Relaxed structures: Hf3Si on amorphous Al2O3

The learned potential PET-MAD made the oxide and the electrode by melting and quenching. DFT then relaxed the atoms toward forces of 0.1 eV/Å.

A periodic stack of oxide and electrode (Al58Hf45O87Si15), relaxed in r2SCAN:
205
Lattice="10.5 0 0 0 10.5 0 0 0 28.1124" pbc="T T T"
O 8.625 2.316 0.099
O 0.576 6.602 0.314
O 6.154 6.584 0.322
O 8.589 8.236 0.378
O 4.146 10.089 0.4
Al 1.318 2.921 0.466
O 8.799 5.695 0.457
Al 8.185 10.044 0.485
Al 4.447 1.223 0.732
O 3.105 2.424 0.658
O 1.541 9.379 1.05
O 10.385 3.854 1.078
Al 4.883 5.634 1.08
Al 7.165 7.658 1.238
O 0.668 1.397 1.433
O 3.274 6.27 1.395
O 6.719 9.295 1.492
Al 10.21 5.528 1.664
Al 8.985 2.255 1.871
O 8.341 0.558 1.961
O 5.594 1.328 2.059
O 7.607 3.359 2.425
O 5.546 4.896 2.49
O 7.107 6.878 2.801
Al 1.759 9.417 2.781
Al 6.694 10.495 2.774
O 0.915 6.104 2.864
Al 7.453 5.063 3.044
Al 2.594 6.426 2.994
Al 0.726 1.201 3.229
Al 6.234 2.513 3.207
O 9.185 5.447 3.241
O 2.435 0.436 3.408
O 9.953 2.435 3.389
O 0.159 9.942 3.481
O 2.545 8.075 3.654
O 3.166 5.149 4.029
O 5.819 9.335 4.005
O 7.007 1.194 4.155
O 4.918 3.071 4.232
Al 4.972 4.871 4.195
Al 6.48 7.668 4.237
Al 10.406 6.089 4.355
O 6.874 4.652 4.701
O 5.186 6.575 4.854
O 1.143 1.858 5.048
Al 10.309 3.003 5.031
Al 10.359 9.39 5.137
Al 2.385 0.658 5.207
O 0.307 7.624 5.167
O 0.591 4.649 5.27
O 7.774 7.81 5.336
Al 2.231 8.112 5.508
Al 2.39 4.86 5.648
Al 5.113 9.953 5.557
O 4.054 0.894 5.711
Al 7.65 1.166 5.817
O 1.525 9.724 5.819
Al 4.674 2.571 5.927
O 8.79 2.687 5.874
O 9.021 10.235 5.924
O 3.982 8.678 6.033
Al 7.459 3.881 6.174
O 2.702 6.533 6.246
O 3.556 3.82 6.353
Al 4.457 7.01 6.421
O 6.369 2.483 6.486
O 6.578 10.276 6.492
Al 7.844 9.009 6.553
O 7.874 4.933 7.482
O 5.513 6.745 7.749
O 7.926 8.151 8.051
Al 7.274 6.435 8.348
Hf 8.138 3.772 9.352
Hf 5.089 1.635 9.539
Hf 4.775 6.858 9.786
Si 5.502 4.266 9.851
Hf 7.696 8.995 9.958
Hf 2.3 9.828 10.049
Si 4.973 9.454 10.092
Hf 2.858 4.062 10.297
Si 10.149 10.205 10.377
Si 8.074 1.28 10.457
Hf 0.381 2.208 10.551
Si 2.192 6.799 10.743
Hf 7.488 5.754 11.119
Hf 0.007 5.05 11.278
Si 3.083 1.591 11.508
Hf 10.433 7.994 11.672
Hf 5.955 0.374 12.076
Hf 5.437 3.054 12.179
Hf 3.414 8.648 12.388
Hf 4.139 5.594 12.535
Hf 6.37 7.863 12.513
Hf 8.653 10.181 12.722
Hf 1.11 0.191 12.817
Hf 8.921 2.98 12.885
Hf 1.611 3.344 13.216
Si 6.676 5.19 13.547
Hf 9.144 6.228 13.79
Hf 1.606 6.541 13.971
Hf 3.789 1.36 14.289
Si 5.115 9.539 14.288
Si 10.221 8.721 14.362
Si 5.101 3.835 14.749
Hf 6.893 1.398 14.758
Hf 4.767 6.945 15.155
Hf 7.508 8.655 15.302
Hf 2.208 9.281 15.319
Hf 10.016 0.756 15.559
Hf 10.31 4.163 15.852
Hf 2.832 4.573 15.975
Hf 7.526 5.387 16.122
Hf 10.257 7.291 16.651
Hf 2.282 1.839 16.85
Si 8.216 2.666 16.867
Hf 4.624 9.841 16.857
Hf 5.383 2.354 17.031
Hf 2.615 7.155 17.312
Hf 7.719 0.069 17.488
Si 7.935 7.812 17.811
Hf 5.511 7.012 18.236
Hf 1.382 9.868 18.229
Si 6.429 4.576 18.382
Hf 10.061 1.705 18.659
Hf 3.891 4.004 18.881
Hf 1.087 4.705 18.985
Hf 8.702 5.612 19.206
Si 3.639 8.713 19.265
Hf 4.313 0.798 19.407
Si 1.993 2.163 19.597
Hf 7.143 2.266 19.555
Hf 9.13 9.017 19.743
O 6.041 0.761 20.494
O 4.356 4.788 20.727
O 1.541 5.663 20.781
O 9.303 7.141 20.837
Al 6.142 5.09 21.041
O 6.095 6.987 21.072
O 6.402 3.247 21.164
Al 4.632 8.036 21.387
O 7.814 9.145 21.464
Al 3.031 5.273 21.667
Al 0.229 6.476 21.676
Al 8.817 4.204 21.827
Al 6.619 10.352 21.856
Al 7.717 7.412 22.049
O 3.593 6.871 22.322
O 5.012 9.623 22.433
O 10.253 5.017 22.695
Al 6.209 2.979 22.845
O 1.04 7.549 22.838
O 6.989 1.053 23.083
O 2.57 4.29 23.091
O 5.733 4.704 23.053
O 8.091 3.301 23.233
O 4.661 2.129 23.538
O 8.942 7.354 23.476
O 6.532 7.474 23.52
Al 4.329 0.258 23.605
Al 2.584 7.092 23.774
Al 0.961 4.652 23.92
O 2.63 0.753 24.023
Al 2.828 2.685 24.034
Al 5.647 6.063 24.092
Al 8.05 1.875 24.221
Al 10.465 7.499 24.373
O 1.086 3.002 24.521
O 2.994 8.641 24.656
O 1.271 6.19 24.793
O 4.057 6.364 24.817
O 0.242 9.292 24.846
Al 7.798 7.491 24.867
Al 1.877 9.967 25.025
O 9.422 1.252 25.13
O 5.066 0.223 25.235
O 7.818 9.303 25.321
Al 5.095 1.977 25.517
O 6.844 2.276 25.472
O 6.787 6.061 25.526
O 3.621 2.966 25.645
Al 9.383 10.042 25.737
Al -0.001 2.568 25.82
O 9.38 7.264 25.923
Al 4.034 7.752 25.855
Al 6.3 9.815 26.148
O 9.723 4.027 26.235
O 5.51 8.338 26.401
O 1.946 10.131 26.777
Al 6.314 5.443 27.063
O 0.885 1.923 27.16
O 2.95 7.55 27.245
Al 7.059 2.2 27.319
O 7.079 0.329 27.375
O 5.19 2.138 27.418
Al 3.644 3.454 27.355
O 7.162 4.015 27.438
O 9.703 10.216 27.476
O 4.664 4.881 27.592
Al 9.557 7.051 27.635
O 2.113 4.397 27.691
Al 8.939 4.053 27.776
Al 2.197 6.121 28.004
Al 2.837 9.182 27.98
Al 0.763 0.316 28.055

A periodic stack of oxide and electrode (Al58Hf45O87Si15), relaxed in r2SCAN:
205
Lattice="10.5 0 0 0 10.5 0 0 0 27.1538" pbc="T T T"
O 10.089 1.113 0.048
O 7.328 2.667 0.378
O 2.569 1.79 0.539
O 6.934 7.721 0.489
O 2.339 9.912 0.509
Al 2.243 8.075 0.719
Al 8.413 1.324 0.819
O 4.158 8.104 0.929
Al 0.496 10.123 0.853
O 5.217 3.864 1.012
Al 7.014 4.388 1.21
O 0.397 3.303 1.329
Al 1.497 4.798 1.374
O 2.276 6.514 1.591
O 0.586 8.447 1.613
Al 2.706 0.682 2.004
O 10.433 5.547 2.018
O 6.559 5.804 2.333
Al 7.167 7.447 2.265
O 0.965 0.562 2.409
O 8.748 0.907 2.447
Al 4.19 3.497 2.402
Al 9.754 3.985 2.487
O 8.019 3.934 2.612
Al 4.444 8.429 2.635
Al 10.499 7.167 2.679
O 2.709 4.417 2.76
O 3.804 1.816 2.912
O 6.156 8.798 2.934
O 8.759 7.496 3.071
O 3.335 9.669 3.212
Al 2.684 6.118 3.254
Al 10.161 1.231 3.39
O 4.154 6.954 3.627
O 5.322 3.65 3.749
O 10.123 2.971 3.895
Al 6.839 4.651 3.919
O 1.221 6.772 4.013
Al 4.547 1.915 4.545
Al 6.302 9.665 4.571
O 9.174 5.452 4.817
O 6.1 0.924 4.896
O 6.689 6.32 4.894
Al 8.426 7.063 4.882
O 10.197 0.44 4.987
O 7.748 8.91 5.135
Al 3.278 9.541 5.104
Al 9.262 3.792 5.246
Al 5.035 6.938 5.226
O 7.528 3.445 5.298
O 4.934 8.776 5.29
O 3.365 0.789 5.447
Al 1.021 7.195 5.745
O 9.917 7.942 5.652
Al 9.267 9.568 5.675
O 2.318 8.359 5.969
Al 6.536 2.268 6.134
O 4.857 2.852 6.118
O 4.023 5.859 6.18
O 2.378 3.327 6.487
O 10.142 3.023 6.577
Al 10.328 1.246 6.668
Al 3.924 4.202 6.94
O 0.981 5.856 6.927
Al 2.92 1.616 7.023
O 9.014 0.108 7.068
O 1.336 0.787 7.373
Al 0.974 4.027 7.387
O 6.892 1.964 7.827
Hf 3.466 6.925 8.14
Hf 7.57 0.022 8.539
Hf 0.904 6.163 9.091
Hf 5.004 1.748 9.19
Si 4.973 4.666 9.163
Hf 6.379 6.918 9.181
Hf 7.48 3.629 9.326
Hf 1.953 0.338 9.385
Si 8.852 5.955 9.449
Hf 4.678 9.251 9.695
Hf 2.61 3.526 9.835
Si 2.042 8.244 10.348
Hf 10.163 3.763 10.511
Hf 8.617 8.466 10.597
Hf 9.384 0.9 10.745
Si 6.681 0.145 11.072
Hf 3.652 6.242 11.169
Si 1.324 1.735 11.591
Hf 3.987 0.853 11.682
Hf 7.419 5.598 11.703
Hf 4.942 3.726 11.752
Hf 7.476 2.536 12.171
Hf 0.365 6.814 12.239
Hf 5.952 8.209 12.212
Hf 0.6 9.774 12.312
Hf 1.943 3.988 12.772
Si 9.591 4.603 13.034
Hf 3.229 8.676 13.056
Hf 8.205 10.071 13.297
Hf 10.095 1.986 13.83
Si 2.418 6.258 14.027
Hf 5.181 1.911 14.134
Hf 2.371 1.02 14.211
Hf 5.13 5.86 14.18
Hf 8.306 7.083 14.308
Hf 7.713 4.072 14.799
Hf 0.533 8.615 15.184
Hf 5.693 9.035 15.201
Hf 0.198 5.518 15.393
Hf 2.851 3.699 15.629
Si 3.101 9.413 15.696
Hf 7.41 1.356 15.849
Si 8.281 9.306 15.855
Si 5.5 3.686 16.207
Hf 3.166 6.826 16.501
Hf 4.381 1.19 16.859
Hf 10.009 3.155 16.911
Si 8.474 5.404 16.881
Si 1.647 1.405 16.953
Hf 6.118 6.5 17.132
Hf 9.734 0.332 17.434
Si 0.834 7.088 17.724
Si 4.454 8.856 17.673
Si 1.653 4.78 17.822
Hf 8.879 7.9 17.978
Hf 1.895 9.476 18.128
Hf 7.298 3.075 18.195
Hf 6.654 10.107 18.335
Hf 4.352 4.387 18.517
Hf 9.794 5.234 19.125
O 8.664 9.794 19.116
Al 3.219 1.3 19.371
O 7.514 1.631 20.04
O 2.251 10.344 19.976
O 5.942 9.922 20.532
O 10.117 1.41 20.599
Al 8.956 2.803 20.56
O 4.842 4.348 20.587
O 4.441 1.62 20.673
Al 9.022 10.497 20.68
O 2.094 2.297 20.75
Al 7.785 6.993 20.824
O 10.155 4.253 20.945
Al 6.073 1.131 20.977
Al 1.078 0.48 21.1
O 5.84 7.209 21.146
Al 3.722 3.074 21.331
O 10.416 9.515 21.341
Al 1.166 3.617 21.486
Al 5.703 5.513 21.593
Al 5.161 8.772 21.634
O 7.463 5.342 21.701
O 2.571 4.623 21.773
O 8.331 10.464 22.303
O 8.601 2.824 22.399
O 8.305 7.764 22.426
O 6.288 1.738 22.582
O 3.576 8.97 22.587
O 1.482 0.392 22.857
Al 8.497 4.514 22.869
Al 9.523 9.048 22.85
O 4.036 3.041 23.085
O 0.928 3.041 23.18
Al 7.963 1.383 23.343
Al 3.462 4.684 23.275
O 5.038 5.501 23.289
O 5.893 9.047 23.255
Al 2.036 9.306 23.434
O 9.871 5.178 23.785
Al 7.279 8.181 23.84
O 0.533 8.399 23.792
Al 0.742 1.5 24.003
Al 5.314 2.148 24.023
Al 4.452 9.57 24.232
O 9.576 1.047 24.385
Al 0.763 4.32 24.359
O 7.582 4.524 24.427
O 2.324 5.176 24.496
O 4.331 0.814 24.633
O 8.574 9.117 24.584
O 6.886 1.3 24.844
Al 5.943 5.238 24.879
O 2.808 9.508 25.013
O 6.853 6.934 25.06
O 5.338 3.525 25.341
O 1.662 1.62 25.468
Al 9.024 4.836 25.515
Al 0.345 7.859 25.515
Al 9.218 10.411 25.743
O 10.416 3.721 25.804
O 5.44 9.147 25.757
O 9.573 6.66 25.918
O 4.616 6.192 26.032
Al 6.254 0.198 26.086
Al 2.861 5.756 26.114
Al 3.071 0.655 26.184
O 1.857 7.245 26.288
O 10.452 9.316 26.414
Al 7.944 6.911 26.48
Al 5.291 7.716 26.773
Al 5.622 2.704 26.905
O 7.818 10.498 26.908
O 5.019 1.061 27.022
Al 1.003 2.534 26.968
O 2.22 4.419 26.999
O 7.828 5.194 26.95

A periodic stack of oxide and electrode (Al58Hf45O87Si15), relaxed in r2SCAN:
205
Lattice="10.5 0 0 0 10.5 0 0 0 27.8237" pbc="T T T"
O 8.603 8.94 0.118
O 6.266 0.505 0.387
O 0.698 1.143 0.418
O 8.449 2.292 0.535
O 6.033 7.916 0.534
Al 6.703 6.332 0.768
Al 9.646 7.633 0.849
Al 6.899 9.384 0.792
Al 3.602 6.55 1.21
O 5.139 5.514 1.334
Al 2.279 1.812 1.399
Al 9.947 1.944 1.363
Al 2.04 9.106 1.592
O 8.278 6.813 1.672
Al 7.267 1.438 1.816
O 0.607 8.02 1.786
O 3.314 3.167 1.986
O 6.15 2.702 2.121
O 2.334 5.666 2.107
O 3.445 8.128 2.203
Al 4.99 3.925 2.306
O 2.302 0.244 2.392
O 0.759 2.628 2.458
O 7.146 10.121 2.453
O 8.949 1.558 2.814
Al 1.21 6.58 3.152
Al 2.554 4.061 3.334
Al 8.397 6.465 3.389
O 10.094 6.199 3.728
O 4.279 4.579 3.814
O 7.327 5.184 3.783
Al 10.184 2.192 3.921
Al 6.911 9.4 4.037
Al 2.194 0.704 4.125
O 1.773 7.983 4.149
Al 3.613 8.323 4.074
O 8.064 8.035 4.224
O 5.416 8.501 4.34
O 2.758 2.335 4.418
O 1.647 5.097 4.422
O 0.524 0.808 4.743
O 9.891 3.547 4.958
O 3.133 9.955 4.975
Al 0.085 5.243 5.34
O 5.562 2.277 5.412
Al 4.246 5.374 5.361
O 3.785 7.079 5.426
Al 7.346 4.977 5.51
O 6.934 10.462 5.473
Al 3.929 2.496 5.741
Al 1.193 8.143 5.798
Al 8.663 7.758 5.892
O 10.058 8.921 5.886
O 5.859 5.839 6.005
O 8.813 5.976 5.952
Al 5.472 7.612 5.983
Al 7.037 1.749 6.111
Al 10.291 0.191 6.341
O 8.911 1.373 6.302
O 7.663 3.486 6.392
O 3.51 4.125 6.367
O 0.792 6.595 6.452
Al 9.434 3.153 6.708
O 7.135 8.134 6.747
Al 3.356 10.043 6.764
O 3.508 1.285 7.031
O 0.537 4.115 7.047
O 4.839 9.081 7.095
Al 6.529 9.762 7.107
O 2.052 8.86 7.261
Al 2.287 4.518 7.585
O 6.838 0.836 7.888
Hf 0.986 6.946 8.51
Hf 8.877 1.115 8.621
Hf 3.259 1.919 9.02
Hf 0.387 3.39 9.163
Hf 1.034 10.097 9.15
Hf 3.698 8.223 9.259
Si 5.271 3.704 9.793
Hf 6.021 6.327 9.895
Hf 8.069 3.819 10.005
Hf 6.184 1.112 10.114
Hf 3.119 5.349 10.147
Si 9.752 5.904 10.133
Hf 8.989 8.956 10.397
Si 6.03 8.963 10.6
Si 1.37 1.719 11.056
Hf 1.325 7.568 11.364
Hf 3.423 10.282 11.406
Hf 9.079 1.369 11.555
Hf 3.723 2.696 11.943
Si 0.686 10.052 11.878
Hf 7.954 6.72 12.017
Hf 0.472 4.221 12.194
Hf 4.552 7.55 12.372
Si 8.341 3.855 12.621
Hf 5.781 4.818 12.714
Si 6.539 2.214 12.822
Si 2.945 5.295 12.856
Hf 6.703 10.054 13.045
Hf 9.571 8.746 13.589
Hf 1.211 1.452 13.823
Si 0.975 6.58 13.888
Si 3.917 0.807 13.991
Hf 2.099 9.081 14.162
Hf 9.065 5.522 14.532
Hf 8.758 2.12 14.671
Hf 6.986 7.476 14.744
Hf 3.91 3.444 14.773
Hf 1.213 4.269 15.278
Hf 3.574 6.423 15.328
Hf 4.849 9.226 15.475
Si 7.691 10.043 15.692
Hf 5.936 1.608 15.803
Hf 6.347 4.835 15.986
Hf 0.024 9.936 16.151
Hf 2.866 1.055 16.527
Si 0.282 2.09 16.473
Hf 0.52 6.889 16.549
Si 2.508 8.74 16.899
Hf 9.093 4.331 17.257
Si 5.541 7.222 17.324
Hf 8.393 7.817 17.555
Hf 4.268 3.689 17.667
Hf 8.688 1.052 17.846
Hf 5.941 10.032 17.985
Si 6.74 2.856 18.107
Hf 1.473 3.861 18.281
Hf 2.877 6.539 18.767
Hf 0.633 8.848 18.929
Hf 6.465 5.371 19.104
Hf 10.295 6.085 19.378
O 9.166 1.304 19.819
Al 8.299 10.23 20.349
Al 8.023 2.512 20.511
O 2.227 9.813 20.719
O 3.229 6.833 20.836
O 10.106 9.721 20.783
O 6.729 6.332 20.964
O 6.829 3.858 21.101
O 5.15 9.166 21.129
O 4.582 1.678 21.158
O 7.216 0.959 21.258
O 1.226 1.991 21.328
Al 3.343 8.604 21.346
O 9.469 6.27 21.384
Al 0.904 0.173 21.487
Al 5.191 3.377 21.489
O 9.167 3.57 21.547
O 3.429 3.902 21.548
Al 9.639 8.087 21.471
O 7.96 8.789 21.516
Al 6.433 7.941 21.609
Al 5.634 0.349 21.731
Al 2.959 2.18 21.671
Al 8.037 5.133 21.678
Al 2.728 5.496 21.988
Al 0.292 3.368 22.155
O 1.015 5.042 22.433
O 3.147 8.38 23.032
O 10.394 7.875 23.163
O 0.676 10.47 23.211
O 5.335 3.229 23.301
Al 10.141 6.09 23.277
O 6.026 7.663 23.337
O 2.974 1.625 23.358
O 8.25 5.669 23.391
O 5.404 0.316 23.458
O 3.693 5.757 23.511
O 0.405 2.783 23.815
Al 4.288 7.433 23.947
Al 1.48 1.203 24.223
Al 4.564 1.814 24.238
Al 4.723 4.531 24.392
Al 7.088 6.605 24.387
Al 0.837 8.975 24.366
O 10.463 5.511 24.97
O 5.786 5.701 25.044
Al 5.56 9.892 25.015
O 3.827 3.279 25.259
O 2.039 10.154 25.257
Al 0.232 3.674 25.378
O 1.637 7.619 25.368
O 4.412 8.506 25.409
O 7.149 9.629 25.544
O 8.298 7.179 25.583
O 4.807 0.826 25.74
O 10.194 9.619 25.807
O 1.249 1.939 25.889
Al 8.576 8.922 26.124
O 9.163 3.829 26.205
Al 9.059 5.698 26.347
Al 2.865 8.513 26.339
Al 2.648 2.961 26.482
O 1.595 4.393 26.489
Al 1.359 6.221 26.484
Al 1.036 0.149 26.729
O 6.154 2.956 26.849
Al 7.722 3.475 27.239
Al 5.214 1.588 27.282
O 10.288 6.525 27.398
O 2.87 6.903 27.411
O 7.644 5.273 27.497
O 3.371 1.896 27.699
O 2.137 9.495 27.68

A periodic stack of oxide and electrode (Al58Hf45O87Si15), relaxed in r2SCAN:
205
Lattice="10.5 0 0 0 10.5 0 0 0 26.9643" pbc="T T T"
O 8.076 0.559 0.097
O 8.84 5.884 0.052
Al 4.803 5.303 0.37
Al 7.588 7.146 0.518
O 5.122 3.497 0.6
O 5.814 6.678 0.618
O 3.081 5.631 0.913
O 3.698 8.562 0.895
O 4.451 0.852 1.087
Al 2.131 7.641 1.098
Al 0.652 2.264 1.225
Al 2.892 10.275 1.208
O 0.624 6.492 1.266
Al 6.763 3.298 1.361
O 6.943 8.727 1.41
O 1.544 3.706 1.654
Al 5.251 8.157 1.749
Al 8.381 0.837 1.796
O 1.44 9.218 1.784
O 1.984 1.251 1.881
O 6.843 1.677 2.225
O 8.302 6.852 2.236
O 9.736 1.949 2.263
O 9.145 9.836 2.308
O 6.761 4.613 2.424
Al 2.04 5.312 2.442
Al 9.975 6.407 2.623
Al 5.288 0.869 2.731
Al 8.054 8.538 2.782
O 5.021 9.634 2.852
Al 2.582 2.634 2.989
O 2.497 7.083 2.956
Al 0.22 9.377 3.04
O 5.542 7.253 3.338
O 3.224 4.305 3.353
O 4.103 1.857 3.614
O 0.493 5.316 3.57
Al 6.55 5.819 3.621
O 9.967 7.864 3.699
Al 10.225 1.617 3.962
O 1.257 2.466 4.206
Al 5.701 9.048 4.389
O 0.303 10.472 4.367
O 7.492 8.659 4.462
O 8.621 1.086 4.58
Al 2.904 7.531 4.62
O 5.875 0.47 4.758
O 7.925 6.038 4.869
Al 3.893 4.598 4.96
O 5.641 4.885 4.959
Al 0.976 5.421 5.255
Al 8.927 7.534 5.253
O 4.192 8.647 5.293
Al 4.37 1.648 5.425
O 2.737 5.922 5.35
Al 7.173 1.532 5.599
O 1.753 8.437 5.725
Al 9.576 0.087 5.862
O 2.876 0.787 5.949
O 3.415 3.172 5.861
O 7.971 3.211 5.917
Al 1.7 2.36 5.976
Al 7.175 4.819 6.008
O 10.367 6.512 6.114
O 0.915 4.016 6.286
O 9.541 8.875 6.297
Al 2.971 9.591 6.302
O 0.023 1.567 6.447
O 5.691 2.044 6.605
O 8.132 0.765 6.999
Al 0.499 8.009 7.07
Al 9.081 2.482 7.293
O 3.309 9.258 7.956
Hf 0.342 4.831 8.067
Si 6.652 5.872 8.16
Hf 5.49 3.306 8.285
Hf 4.32 7.571 8.583
Hf 7.044 0.534 8.833
Si 1.826 6.799 9.045
Si 8.927 6.62 9.116
Si 3.632 1.63 9.733
Hf 8.261 3.991 9.676
Hf 2.181 9.67 9.73
Hf 0.775 2.27 9.913
Hf 2.975 4.297 9.995
Hf 6.819 8.094 9.995
Hf 9.655 9.265 9.95
Si 8.847 1.381 10.553
Hf 5.581 5.377 10.589
Hf 0.341 5.457 10.791
Hf 6.035 2.428 11.047
Hf 4.737 9.86 11.015
Hf 3.242 7.073 11.371
Si 0.683 8.104 11.794
Hf 8.651 6.874 11.857
Hf 7.582 10.226 12.237
Si 1.383 3.5 12.28
Hf 0.328 0.737 12.507
Hf 3.329 1.641 12.476
Hf 9.149 3.249 12.544
Hf 5.725 7.822 13.125
Hf 6.745 4.885 13.227
Hf 3.75 4.464 13.271
Hf 2.546 9.313 13.352
Si 5.018 10.336 13.8
Hf 0.533 5.978 13.857
Hf 6.467 2.057 13.985
Hf 9.858 8.954 14.039
Si 3.393 6.923 14.211
Si 8.051 6.989 14.408
Hf 1.026 3.109 14.93
Hf 9.069 1.157 15.054
Hf 8.587 4.414 15.412
Si 1.515 7.888 15.523
Hf 7.052 9.5 15.507
Hf 3.929 1.819 15.581
Si 5.747 3.911 15.854
Hf 1.394 0.065 16.126
Hf 6.064 6.53 16.13
Hf 4.083 8.909 16.139
Hf 3.028 5.226 16.258
Hf 9.261 7.618 16.651
Hf 6.685 1.562 17.173
Si 9.378 2.627 17.276
Si 2.215 2.846 17.441
Hf 0.201 5.005 17.494
Hf 9.304 10.41 17.961
Si 4.241 6.859 18.062
Hf 7.63 4.74 18.245
Hf 1.666 8.023 18.178
Hf 3.595 0.595 18.285
Hf 6.553 8.485 18.275
Hf 4.691 3.443 18.441
O 9.51 5.629 19.164
Al 9.259 7.508 19.276
O 10.12 0.459 19.915
O 1.27 8.336 20.212
O 2.877 0.331 20.314
Al 1.182 10.16 20.27
O 7.573 4.819 20.48
Al 3.72 1.95 20.708
O 5.068 3.4 20.706
Al 9.455 1.825 20.836
Al 9.435 4.951 20.778
O 10.327 3.39 20.889
O 8.524 7.724 20.851
O 7.798 2.203 21.082
O 0.756 5.83 21.216
O 6.042 7.543 21.204
O 2.713 3.35 21.338
Al 6.702 3.503 21.504
Al 1.243 4.154 21.643
Al 1.937 7.256 21.556
O 3.403 6.025 21.758
O 3.375 8.472 21.763
Al 7.352 8.671 21.813
Al 4.122 4.426 21.857
Al 7.343 6.242 21.878
O 1.324 10.382 22.11
Al 4.602 7.3 22.184
O 7.02 10.251 22.205
Al 3.094 10.118 22.304
O 4.044 1.15 22.395
O 5.999 5.082 22.431
O 8.954 5.538 22.363
O 9.503 1.205 22.532
Al 7.711 1.179 22.864
O 6.487 2.489 23.107
Al 10.421 6.096 23.22
O 1.097 7.512 23.218
O 7.499 7.592 23.218
O 0.888 4.541 23.312
Al 0.376 0.623 23.364
O 4.229 3.8 23.539
Al 4.856 2.15 23.625
O 4.967 6.99 23.918
O 3.085 9.505 24.074
O 1.123 2.012 24.23
Al 5.171 5.204 24.29
Al 1.54 8.592 24.637
O 7.984 0.769 24.684
Al 0.402 3.605 24.679
Al 6.572 7.527 24.709
O 9.718 6.061 24.818
O 0.581 10.11 24.797
O 9.17 3.388 24.891
O 6.76 5.584 25.116
O 4.723 1.357 25.214
O 5.755 9.336 25.311
Al 4.172 10.1 25.329
Al 8.351 4.872 25.61
Al 1.432 1.076 25.732
O 4.079 5.018 25.744
Al 7.405 9.943 25.825
Al 8.644 1.958 25.961
O 0.948 4.672 26.034
O 7.784 8.165 25.953
O 1.386 7.613 26.146
O 2.649 2.624 26.406
Al 0.081 6.277 26.396
O 2.703 10.497 26.382
O 0.016 1.758 26.627
Al 2.55 4.394 26.603
Al 4.277 2.088 26.812
O 7.793 3.277 26.889
